Relaxed structures: In0.5Ga0.5P/In0.625Al0.375P on GaAs(001)

Each layer is strained to the substrate's lattice, and an alloy is one quasirandom cell.

A superlattice of the two layers (Al7Ga12In29P48), relaxed in r2SCAN:
96
Lattice="7.9917 0 0 0 7.9917 0 0 0 34.3787" pbc="T T T"
Ga 4.002 4.012 0.705
Ga 7.979 4.016 0.693
Ga 4.006 7.969 0.717
In 7.978 7.976 0.711
P 1.994 3.999 1.968
P 5.99 4.079 2.031
P 2.106 0.004 2.081
P 5.882 7.898 2.145
In 2.042 2.041 3.543
In 5.958 2.03 3.529
In 2.031 5.958 3.539
Ga 5.952 5.95 3.489
P 7.867 5.99 4.858
P 0.001 1.992 4.994
P 4.116 5.885 4.98
P 4.005 2.11 5.116
In 7.954 4.034 6.444
In 7.944 7.944 6.448
In 4.036 7.954 6.448
Ga 4.043 4.039 6.452
P 2.107 4.107 7.799
P 5.891 4.001 7.92
P 1.995 7.879 7.914
P 5.99 0.005 8.036
In 2.032 2.032 9.257
Ga 5.956 2.037 9.279
Ga 2.037 5.956 9.251
Ga 5.964 5.965 9.265
P 0.003 5.889 10.506
P 7.884 2.108 10.619
P 4.002 5.989 10.614
P 4.102 1.996 10.726
Ga 4.028 4.03 11.968
Ga 7.952 4.039 11.956
Ga 4.037 7.951 11.978
In 7.956 7.957 11.97
P 1.994 4.003 13.194
P 5.989 4.108 13.325
P 2.109 7.99 13.304
P 5.886 7.876 13.434
In 2.041 2.038 14.763
In 5.959 2.03 14.779
In 2.03 5.959 14.776
Ga 5.952 5.955 14.805
P 7.897 5.99 16.142
P 0.011 1.994 16.228
P 3.992 2.107 16.35
P 4.082 5.88 16.263
Al 4.006 4.014 17.713
In 7.982 4.016 17.711
In 4.005 7.969 17.711
In 7.981 7.965 17.71
P 2.108 4.021 19.114
P 5.883 4 19.118
P 1.997 7.973 19.231
P 5.994 7.988 19.236
In 2.037 2.036 20.692
In 5.96 2.036 20.684
In 2.038 5.959 20.732
In 5.959 5.956 20.696
P 7.98 2.11 22.171
P 7.973 5.884 22.188
P 4.014 1.999 22.285
P 4.022 5.994 22.303
Al 4.034 0.004 23.583
In 7.944 0.005 23.578
Al 4.03 3.993 23.576
Al 7.953 3.993 23.572
P 1.996 3.995 24.78
P 2.103 0.001 24.893
P 5.989 3.994 24.964
P 5.877 0.002 25.076
In 2.036 2.035 26.348
Al 5.961 2.03 26.346
In 2.035 5.957 26.347
Al 5.96 5.962 26.347
P 7.893 1.999 27.687
P 7.894 5.994 27.692
P 4.102 2.108 27.806
P 4.101 5.884 27.81
In 4.029 0.004 29.219
In 7.959 0.003 29.217
Al 4.03 3.993 29.219
In 7.959 3.993 29.219
P 2.108 3.983 30.588
P 1.997 0.013 30.708
P 5.882 3.992 30.654
P 5.996 0.005 30.774
In 2.038 2.037 32.214
In 5.96 2.037 32.231
In 2.036 5.956 32.168
In 5.959 5.956 32.215
P 7.989 2.107 33.704
P 0.013 5.887 33.664
P 4.006 1.995 33.814
P 3.984 5.992 33.773
